Relaxed point defects in TeSr12Al10Ga4O32 (I-4)

Each is one defect in a periodic cell, named by the atoms that it adds and removes. Nearby atoms may have rearranged, and its site needn't be the most stable one. Unless it was free, the lattice is the bulk crystal's, which may come from another functional.

Na in place of one Sr atom (Al10Ga4NaO32Sr11Te, charge -1), loosely relaxed in r2SCAN:
59
Lattice="6.1975 6.1975 -6.2773 6.1975 6.1975 6.2773 6.1975 -6.1975 -6.2773" pbc="T T T"
O 13.109 2.414 -10.006
O 9.889 0.45 -9.767
Sr 12.386 0.012 -9.529
O 8.791 -1.867 -8.462
Ga 9.419 -0.159 -8.072
Al 7.748 -3.139 -7.8
Sr 13.743 3.095 -7.803
Sr 7.892 3.317 -7.829
O 11.106 -0.555 -7.32
O 15.829 4.334 -7.33
O 8.39 0.9 -7.047
O 6.767 -2.558 -6.438
Te 6.2 6.186 -6.272
O 9.881 5.626 -6.105
Sr 12.414 6.245 -6.078
O 13.32 4.012 -5.484
O 8.066 3.447 -5.255
O 11.866 1.297 -5.244
Al 6.409 2.899 -4.888
Al 5.946 -2.863 -4.842
Sr 9.317 1.367 -4.76
Sr 15.743 4.537 -4.8
Al 9.265 4.639 -4.766
Ga 12.239 2.98 -4.477
O 5.681 -1.218 -4.243
O 6.78 1.269 -4.238
O 10.531 3.597 -4.102
O 5.457 3.786 -3.746
O 8.708 5.749 -3.518
Al 6.21 0.017 -3.129
O 12.838 2.528 -2.779
O 9.992 0.74 -2.558
O 9.787 8.064 -2.2
O 7.449 -0.552 -2.003
O 4.996 0.596 -1.989
Ga 9.17 6.342 -1.797
Sr 4.816 3.117 -1.53
Al 10.831 9.34 -1.545
Al 9.103 -0.197 -1.41
Al 3.336 0.186 -1.437
Sr 10.686 2.863 -1.428
O 2.746 1.843 -1.082
O 7.474 6.776 -1.097
O 10.199 5.254 -0.822
O 11.811 8.736 -0.189
Sr 12.337 6.185 -0.12
Al 6.231 6.187 -0.008
O 8.755 0.589 0.173
O 5.229 2.251 0.781
O 6.786 4.893 1.027
O 10.501 2.769 1.089
Sr 2.834 1.683 1.46
Al 9.31 1.581 1.551
Na 9.318 4.764 1.559
Ga 6.361 3.242 1.789
O 7.944 2.422 2.257
Sr 6.319 6.199 3.215
O 5.726 3.718 3.484
O 8.666 5.413 3.712

Na in place of one Sr atom (Al10Ga4NaO32Sr11Te, charge +1), loosely relaxed in r2SCAN:
59
Lattice="6.1975 6.1975 -6.2773 6.1975 6.1975 6.2773 6.1975 -6.1975 -6.2773" pbc="T T T"
O 13.214 2.411 -10.094
O 9.908 0.43 -9.785
Sr 12.414 0.044 -9.567
O 8.822 -1.89 -8.54
Ga 9.453 -0.208 -8.084
Al 7.776 -3.115 -7.812
Sr 7.868 3.107 -7.844
Sr 13.748 3.099 -7.849
O 11.144 -0.613 -7.36
O 15.877 4.377 -7.35
O 8.397 0.826 -7.049
O 6.754 -2.481 -6.517
Sr 12.421 6.188 -6.081
O 9.946 5.732 -5.915
O 13.287 3.957 -5.529
O 11.767 1.281 -5.27
O 8.062 3.487 -5.266
Al 6.026 -2.875 -4.912
Al 6.401 2.911 -4.902
Sr 15.616 4.47 -4.763
Sr 9.246 1.366 -4.744
Al 9.281 4.641 -4.683
Ga 12.23 2.937 -4.49
O 5.596 -1.278 -4.27
O 6.673 1.275 -4.217
O 10.531 3.566 -4.061
O 5.444 3.888 -3.849
O 8.684 5.746 -3.462
Al 6.104 -0.031 -3.152
Sr 12.215 -0.029 -3.167
O 12.907 2.459 -2.813
O 9.954 0.759 -2.523
O 4.787 0.442 -2.064
O 9.8 8.053 -2.141
O 7.376 -0.53 -2.013
Ga 9.132 6.344 -1.752
O 1.801 -0.568 -1.638
Sr 4.889 3.107 -1.61
Al 10.846 9.343 -1.557
Sr 10.72 2.939 -1.529
Al 9.033 -0.194 -1.417
Al 3.287 0.295 -1.167
O 7.435 6.818 -1.117
O 2.811 1.97 -0.918
O 10.141 5.231 -0.785
Te 0.373 0.073 -0.212
O 11.884 8.775 -0.238
Sr 12.29 6.187 -0.146
Al 6.217 6.202 -0.027
O 8.759 0.524 0.207
O 5.413 2.252 0.701
O 10.7 2.518 0.948
O 6.854 4.973 1.055
Na 9.335 4.643 1.278
Al 9.366 1.555 1.526
Sr 3.062 1.783 1.641
Ga 6.474 3.277 1.734
O 8.161 2.647 2.199
O 5.745 3.66 3.434
